Relaxed structures from a DFT study of the intrinsic stacking fault on (111) in a random fcc Cu0.75Ni0.25 alloy

They can include metastable forms and reference structures, such as a clean host or a free molecule. Learned potentials proposed many of the starting structures, and made any amorphous part.

The alloy (54 Cu and 18 Ni atoms), relaxed in r2SCAN:
72
Lattice="7.5169 -4.3399 0 0 8.6797 0 1.2528 0.7233 12.2898" pbc="T T T"
Cu 5.002 -1.452 1.016
Cu 7.536 -1.435 1.024
Cu 1.27 0.718 1.025
Cu 3.759 0.71 1.019
Cu 6.273 0.724 1.015
Ni 2.51 2.9 1.041
Cu 4.998 2.888 1.03
Cu 7.523 2.882 1.011
Ni 1.268 5.068 1.042
Cu 3.741 5.063 1.031
Cu 6.259 5.071 1.03
Ni 2.503 7.199 1.022
Cu 7.502 -2.893 3.074
Cu 3.756 -0.74 3.064
Cu 6.244 -0.73 3.081
Cu 5 1.449 3.092
Cu 7.531 1.441 3.072
Cu 2.51 1.466 3.071
Cu 1.264 3.63 3.06
Ni 3.753 3.63 3.073
Cu 6.25 3.618 3.066
Ni 2.517 5.783 3.059
Ni 4.986 5.764 3.067
Cu 1.266 7.941 3.066
Cu 6.251 -2.163 5.117
Cu 2.52 0.014 5.12
Ni 4.998 0.027 5.136
Cu 7.502 0.004 5.138
Cu 1.247 2.18 5.127
Ni 3.756 2.176 5.106
Cu 6.267 2.153 5.123
Cu 2.508 4.348 5.099
Cu 5.004 4.333 5.106
Cu 7.528 4.323 5.113
Ni 1.275 6.504 5.09
Cu 3.761 6.522 5.102
Ni 3.775 0.735 7.135
Cu 7.517 2.87 7.148
Cu 5.023 -1.419 7.164
Ni 7.507 -1.428 7.186
Cu 1.256 0.729 7.166
Ni 6.252 0.693 7.167
Cu 2.501 2.891 7.153
Cu 5.007 2.879 7.152
Cu 1.246 5.06 7.159
Cu 3.757 5.073 7.168
Cu 6.269 5.075 7.164
Cu 2.507 7.239 7.155
Cu 7.52 -2.868 9.207
Cu 3.762 -0.726 9.207
Ni 6.277 -0.715 9.219
Cu 5.023 1.428 9.195
Cu 7.514 1.432 9.216
Cu 2.516 1.455 9.2
Ni 1.246 3.621 9.192
Cu 3.749 3.628 9.212
Cu 6.27 3.614 9.216
Ni 2.491 5.774 9.199
Cu 5 5.81 9.225
Cu 1.251 7.94 9.221
Ni 5.028 -1.425 11.265
Cu 7.509 -1.428 11.251
Cu 1.245 0.715 11.263
Cu 3.773 0.705 11.272
Ni 6.273 0.715 11.256
Cu 2.503 2.898 11.265
Cu 5.012 2.879 11.274
Ni 7.503 2.883 11.267
Cu 1.254 5.075 11.256
Cu 3.752 5.068 11.279
Cu 6.259 5.063 11.267
Cu 2.517 7.219 11.268

The alloy (54 Cu and 18 Ni atoms), relaxed in r2SCAN:
72
Lattice="7.5169 -4.3399 0 0 8.6798 0 -1.2528 0.7233 12.289" pbc="T T T"
Cu 1.272 -0.729 1.036
Ni 3.78 -0.729 1.04
Cu 6.255 -0.713 1.032
Cu -0.001 1.436 1.038
Cu 1.243 3.638 1.028
Cu 3.766 3.618 1.042
Ni 6.262 3.608 1.043
Cu 0.003 5.796 1.039
Ni 2.519 5.804 1.047
Cu 5.008 5.768 1.035
Cu 2.521 1.445 1.051
Cu 5.015 1.443 1.063
Cu 3.761 -2.158 3.074
Cu 6.258 -2.157 3.09
Cu 2.533 0.01 3.092
Ni 5 0.022 3.091
Cu 1.261 2.179 3.088
Ni 3.772 2.167 3.111
Ni 6.238 2.174 3.095
Cu 2.505 4.341 3.08
Cu 5.011 4.316 3.096
Cu -0.032 4.361 3.1
Cu 1.245 6.509 3.084
Cu -0.007 8.668 3.077
Cu 5.012 -1.413 5.123
Cu 1.262 0.717 5.13
Ni 3.775 0.735 5.116
Ni 6.235 0.742 5.114
Cu 2.524 2.889 5.136
Ni 4.997 2.88 5.135
Cu 3.76 5.062 5.139
Cu 6.261 5.059 5.137
Cu -0.032 7.217 5.125
Cu 2.505 7.232 5.145
Cu 0.005 2.909 5.152
Cu 1.243 5.059 5.153
Cu 3.753 -0.721 7.175
Cu 6.28 -0.715 7.181
Cu 0.006 1.444 7.188
Cu 2.511 1.463 7.171
Cu 5.01 1.457 7.158
Ni 1.273 3.629 7.202
Ni 3.744 3.628 7.167
Cu 6.249 3.608 7.189
Cu 0.004 5.769 7.184
Ni 2.509 5.763 7.178
Cu 4.995 5.786 7.179
Cu 1.248 7.944 7.188
Cu 6.271 -2.175 9.226
Cu 2.501 0.005 9.236
Cu 5.023 0.01 9.231
Cu 1.243 2.173 9.224
Cu 3.777 2.168 9.218
Ni 6.286 2.159 9.23
Ni -0.008 4.35 9.227
Cu 2.502 4.339 9.219
Cu 5.012 4.326 9.227
Cu 1.246 6.505 9.218
Cu 3.749 6.501 9.228
Ni -0.012 8.662 9.224
Ni 6.253 0.724 11.244
Cu 2.51 -1.449 11.293
Cu 5.005 -1.439 11.274
Cu 1.258 0.717 11.276
Ni 3.76 0.715 11.287
Cu -0.003 2.911 11.269
Cu 2.523 2.888 11.274
Cu 5.015 2.88 11.277
Cu 1.256 5.066 11.276
Ni 3.771 5.052 11.285
Cu 6.255 5.052 11.275
Cu 0.001 7.219 11.266

The alloy (54 Cu and 18 Ni atoms), relaxed in r2SCAN:
72
Lattice="7.5169 -4.3399 0 0 8.6798 0 0 -1.4466 12.2877" pbc="T T T"
Cu 6.251 -3.6 1.03
Cu 2.51 -1.463 1.034
Cu 7.503 -1.432 1.036
Cu 1.249 0.721 1.029
Cu 3.781 0.704 1.03
Cu 6.27 0.714 1.031
Cu 2.513 2.897 1.033
Cu 5.025 2.907 1.023
Cu 1.243 5.061 1.02
Ni 3.771 5.072 1.009
Ni 0.001 7.238 1.034
Ni 5.009 -1.442 1.056
Cu 7.506 -4.336 3.076
Cu 3.786 -2.166 3.084
Ni 6.256 -2.14 3.092
Cu 2.512 0.007 3.086
Ni 5.029 -0.021 3.092
Ni 7.496 0 3.112
Cu 6.264 2.14 3.088
Cu 1.221 2.191 3.097
Cu 3.759 2.158 3.085
Cu 5.01 4.347 3.074
Cu 2.503 4.352 3.074
Cu 1.245 6.505 3.074
Cu 6.266 -3.585 5.124
Cu 2.518 -1.454 5.132
Ni 5.029 -1.437 5.119
Ni 7.488 -1.429 5.115
Cu 3.776 0.716 5.136
Ni 6.247 0.708 5.137
Cu 2.494 2.892 5.149
Cu 5.013 2.889 5.138
Cu 7.512 2.888 5.131
Cu 1.223 5.049 5.13
Cu 3.758 5.06 5.145
Cu 1.255 0.739 5.15
Cu 5.006 -2.891 7.175
Cu 1.257 -0.727 7.186
Cu 3.765 -0.708 7.17
Cu 6.264 -0.714 7.162
Cu 7.5 1.439 7.186
Cu 0.016 1.457 7.181
Ni 2.526 1.459 7.196
Ni 4.996 1.459 7.166
Cu 1.258 3.6 7.186
Ni 3.761 3.592 7.177
Cu 6.247 3.615 7.178
Cu 2.502 5.776 7.191
Cu 3.756 -2.163 9.24
Cu 6.279 -2.16 9.235
Cu 0.004 -0.005 9.228
Cu 2.496 0.005 9.216
Cu 5.03 -0.002 9.218
Ni 1.247 2.18 9.229
Cu 3.757 2.168 9.216
Cu 6.266 2.155 9.224
Ni 0.022 4.331 9.23
Cu 2.501 4.338 9.22
Cu 5.006 4.331 9.229
Ni 1.241 6.492 9.226
Ni 0.004 2.898 11.239
Cu 6.256 -3.605 11.281
Ni 5.028 -1.461 11.286
Cu 2.505 -1.447 11.265
Cu 1.246 0.744 11.262
Cu 3.775 0.712 11.268
Cu 6.272 0.707 11.27
Cu 2.515 2.893 11.266
Ni 5.006 2.889 11.273
Cu 7.504 2.884 11.272
Cu 1.245 5.061 11.264
Cu 3.776 5.065 11.287

The alloy (54 Cu and 18 Ni atoms), relaxed in r2SCAN:
72
Lattice="7.5169 -4.3399 0 0 8.6798 0 1.2528 0.7233 12.2898" pbc="T T T"
Ni 5.014 -1.445 1.032
Cu 7.502 -1.436 1.021
Cu 1.25 0.712 1.026
Cu 3.779 0.715 1.024
Cu 6.273 0.723 1.028
Cu 2.512 2.901 1.027
Cu 5.021 2.899 1.026
Ni 7.525 2.88 1.043
Cu 1.251 5.069 1.016
Ni 3.779 5.073 1.011
Cu 6.253 5.056 1.017
Cu 2.516 7.222 1.03
Cu 7.508 -2.874 3.073
Cu 3.769 -0.718 3.072
Ni 6.247 -0.689 3.064
Cu 2.52 1.448 3.077
Ni 5.036 1.438 3.084
Ni 7.496 1.439 3.092
Cu 1.233 3.632 3.081
Cu 3.772 3.619 3.065
Cu 6.275 3.602 3.075
Cu 2.493 5.769 3.072
Cu 5.008 5.804 3.06
Cu 1.231 7.936 3.08
Cu 5.024 -1.447 5.133
Cu 7.511 -1.424 5.122
Cu 1.246 0.711 5.129
Cu 3.776 0.724 5.12
Ni 6.283 0.736 5.091
Cu 2.501 2.912 5.143
Cu 5.012 2.888 5.132
Ni 7.492 2.87 5.145
Ni 1.219 5.092 5.12
Cu 3.742 5.066 5.144
Cu 6.257 5.051 5.134
Cu 2.484 7.227 5.134
Cu 7.499 -2.898 7.177
Cu 3.758 -0.731 7.188
Cu 6.26 -0.718 7.172
Cu 2.511 1.442 7.185
Cu 5.018 1.464 7.166
Cu 7.514 1.456 7.172
Cu 1.267 3.626 7.181
Ni 3.773 3.635 7.196
Ni 6.245 3.629 7.169
Cu 2.507 5.772 7.187
Ni 5.012 5.764 7.178
Cu 1.233 7.948 7.19
Cu 6.259 -2.178 9.224
Ni 2.494 -0.019 9.224
Cu 5.011 0.008 9.239
Cu 7.531 0.009 9.237
Cu 1.258 2.164 9.226
Cu 3.749 2.177 9.214
Cu 6.282 2.168 9.221
Cu 5.007 4.338 9.217
Cu 7.519 4.325 9.227
Ni 2.5 4.352 9.233
Ni 1.277 6.502 9.234
Cu 3.753 6.509 9.219
Ni 1.254 5.068 11.239
Cu 5.029 -1.447 11.287
Cu 7.51 -1.44 11.277
Cu 1.244 0.712 11.274
Cu 3.761 0.724 11.26
Ni 6.284 0.711 11.291
Cu 2.501 2.912 11.264
Cu 5.029 2.882 11.267
Cu 7.526 2.879 11.275
Cu 3.768 5.065 11.271
Ni 6.259 5.057 11.27
Cu 2.499 7.233 11.267

The alloy (54 Cu and 18 Ni atoms), relaxed in r2SCAN:
72
Lattice="7.5169 -4.3399 0 0 8.6798 0 -1.2528 0.7233 12.2877" pbc="T T T"
Cu 2.52 -1.454 1.027
Ni 5.015 -1.449 1.037
Cu 1.247 0.714 1.024
Cu 3.777 0.716 1.024
Cu 6.269 0.722 1.036
Cu -0.017 2.903 1.023
Cu 2.506 2.904 1.028
Cu 5.018 2.897 1.026
Cu 1.25 5.071 1.017
Ni 3.776 5.07 1.013
Cu 6.253 5.053 1.017
Ni 0.009 7.224 1.045
Cu 5.011 -2.883 3.056
Cu 3.783 -0.711 3.075
Ni 6.252 -0.695 3.069
Cu 2.515 1.45 3.071
Ni 5.026 1.441 3.088
Cu -0.007 1.458 3.072
Cu 1.222 3.634 3.08
Cu 3.76 3.619 3.06
Cu 6.265 3.593 3.074
Ni -0.025 5.78 3.073
Cu 2.498 5.779 3.062
Cu 1.245 7.942 3.067
Cu 6.256 -2.137 5.104
Cu 2.512 -0.001 5.122
Ni 5.031 0.012 5.101
Ni 6.272 2.146 5.095
Cu 1.248 2.188 5.132
Cu 3.788 2.165 5.118
Ni -0.012 4.342 5.112
Cu 2.498 4.335 5.139
Cu 5.012 4.328 5.128
Cu 1.231 6.487 5.117
Cu 3.748 6.514 5.125
Cu -0.009 8.674 5.124
Cu 3.769 -0.723 7.17
Cu 6.28 -0.714 7.166
Cu 0.001 1.441 7.181
Cu 2.506 1.473 7.174
Cu 5.016 1.457 7.168
Ni 1.253 3.646 7.178
Ni 3.722 3.631 7.179
Cu 6.252 3.599 7.18
Cu -0.003 5.775 7.174
Ni 2.507 5.77 7.178
Cu 4.998 5.776 7.172
Cu 1.256 7.948 7.185
Cu 6.27 -2.173 9.222
Cu 2.506 0.005 9.238
Cu 5.027 0.009 9.235
Cu 1.242 2.181 9.212
Cu 3.777 2.167 9.226
Ni 6.286 2.166 9.234
Cu 2.497 4.339 9.218
Cu 5.014 4.326 9.225
Ni -0.006 4.353 9.23
Cu 1.245 6.509 9.218
Cu 3.752 6.499 9.226
Ni -0.012 8.663 9.226
Ni 6.265 0.73 11.239
Cu 2.523 -1.448 11.286
Cu 5.004 -1.44 11.275
Cu 1.254 0.726 11.257
Ni 3.779 0.709 11.292
Cu -0.007 2.913 11.262
Cu 2.52 2.883 11.267
Cu 5.019 2.878 11.277
Cu 1.259 5.065 11.268
Ni 3.751 5.057 11.271
Cu 6.253 5.053 11.27
Cu -0.008 7.234 11.267

The alloy (54 Cu and 18 Ni atoms), relaxed in r2SCAN:
72
Lattice="7.5169 -4.3399 0 0 8.6798 0 0 -1.4466 12.2888" pbc="T T T"
Cu 6.254 -3.626 1.015
Cu 2.519 -1.453 1.025
Ni 5.015 -1.448 1.035
Cu 7.5 -1.436 1.022
Cu 1.248 0.715 1.021
Cu 3.776 0.717 1.027
Cu 6.268 0.725 1.037
Cu 2.504 2.906 1.027
Cu 5.017 2.899 1.026
Cu 1.25 5.073 1.018
Ni 3.774 5.072 1.011
Ni 0.007 7.227 1.044
Cu 5.011 -2.885 3.053
Cu 7.51 -2.883 3.071
Cu 1.246 -0.736 3.063
Cu 3.782 -0.713 3.076
Ni 6.25 -0.698 3.065
Ni 5.024 1.442 3.091
Ni 7.491 1.445 3.073
Cu 2.514 1.452 3.071
Cu 1.219 3.635 3.081
Cu 3.759 3.619 3.059
Cu 6.265 3.594 3.076
Cu 2.497 5.78 3.062
Cu 7.511 -4.346 5.121
Cu 3.755 -2.174 5.123
Cu 6.262 -2.136 5.1
Cu 2.512 -0.01 5.118
Ni 5.026 0.01 5.097
Ni 7.49 0.012 5.095
Cu 1.256 2.184 5.131
Cu 3.778 2.166 5.114
Ni 6.253 2.153 5.106
Cu 2.496 4.331 5.132
Cu 5.013 4.334 5.124
Cu 1.222 6.489 5.104
Cu 6.267 0.722 7.141
Ni 5.007 2.897 7.15
Cu 6.244 -3.615 7.165
Cu 2.494 -1.469 7.177
Cu 5.001 -1.449 7.157
Cu 1.257 0.744 7.176
Cu 3.77 0.736 7.153
Cu 0.014 2.905 7.173
Ni 2.53 2.888 7.182
Cu 7.506 2.883 7.165
Cu 1.256 5.047 7.169
Ni 3.759 5.033 7.163
Cu 3.766 -2.178 9.226
Cu 6.281 -2.16 9.234
Cu 0.012 -0.001 9.217
Cu 2.499 0.002 9.215
Cu 5.029 -0.009 9.227
Ni 1.25 2.2 9.227
Cu 3.755 2.176 9.217
Cu 6.261 2.163 9.218
Ni 0.016 4.34 9.233
Cu 2.498 4.346 9.209
Cu 5.009 4.327 9.215
Ni 1.242 6.491 9.225
Ni 7.516 -1.438 11.245
Cu 6.257 -3.609 11.275
Ni 5.029 -1.458 11.293
Cu 2.51 -1.445 11.257
Cu 1.245 0.746 11.261
Cu 3.773 0.716 11.268
Cu 6.271 0.713 11.278
Cu 2.511 2.899 11.269
Ni 5.005 2.89 11.273
Cu 7.509 2.884 11.266
Cu 1.244 5.064 11.269
Cu 3.776 5.063 11.284

The alloy (54 Cu and 18 Ni atoms), relaxed in r2SCAN:
72
Lattice="7.5169 -4.3399 0 0 8.6798 0 1.2528 0.7233 12.2881" pbc="T T T"
Ni 5.014 -1.446 1.03
Cu 7.498 -1.435 1.022
Cu 1.246 0.713 1.02
Cu 3.777 0.717 1.029
Cu 6.266 0.724 1.038
Cu 2.502 2.904 1.022
Cu 5.015 2.899 1.028
Ni 7.52 2.885 1.044
Cu 1.247 5.073 1.022
Ni 3.774 5.075 1.015
Cu 6.252 5.054 1.017
Cu 2.52 7.225 1.023
Cu 7.511 -2.883 3.069
Cu 3.783 -0.712 3.074
Ni 6.25 -0.699 3.07
Ni 5.024 1.444 3.091
Ni 7.489 1.445 3.074
Cu 2.512 1.453 3.07
Cu 1.219 3.635 3.08
Cu 3.758 3.621 3.059
Cu 6.264 3.593 3.078
Cu 2.496 5.782 3.064
Cu 5.011 5.797 3.051
Cu 1.246 7.944 3.062
Cu 6.265 -2.138 5.101
Cu 2.516 -0.007 5.114
Ni 5.027 0.01 5.099
Ni 7.49 0.015 5.095
Cu 1.258 2.184 5.135
Cu 3.777 2.164 5.113
Ni 6.252 2.156 5.113
Cu 2.494 4.335 5.13
Cu 5.013 4.338 5.122
Cu 7.512 4.335 5.12
Cu 1.22 6.49 5.105
Cu 3.756 6.508 5.123
Cu 6.267 0.733 7.14
Ni 5.001 2.903 7.143
Cu 5.007 -1.445 7.152
Cu 7.536 -1.438 7.163
Cu 1.259 0.721 7.171
Cu 3.767 0.741 7.154
Ni 2.53 2.905 7.173
Cu 7.504 2.882 7.171
Cu 1.257 5.047 7.166
Ni 3.76 5.041 7.156
Cu 6.25 5.064 7.163
Cu 2.499 7.218 7.167
Cu 7.52 -2.894 9.224
Cu 3.746 -0.726 9.209
Cu 6.279 -0.71 9.213
Cu 5.044 1.447 9.205
Ni 7.535 1.433 9.232
Cu 2.5 1.453 9.205
Ni 1.26 3.627 9.207
Cu 3.761 3.613 9.191
Cu 6.277 3.61 9.209
Cu 2.493 5.776 9.213
Cu 5.011 5.78 9.21
Ni 1.245 7.942 9.205
Ni 1.236 5.058 11.241
Cu 5.033 -1.447 11.274
Cu 7.518 -1.442 11.266
Cu 1.241 0.702 11.263
Cu 3.773 0.727 11.258
Ni 6.288 0.719 11.279
Cu 2.491 2.909 11.254
Cu 5.022 2.887 11.264
Cu 7.521 2.879 11.267
Cu 3.763 5.072 11.271
Ni 6.252 5.059 11.273
Cu 2.49 7.231 11.268
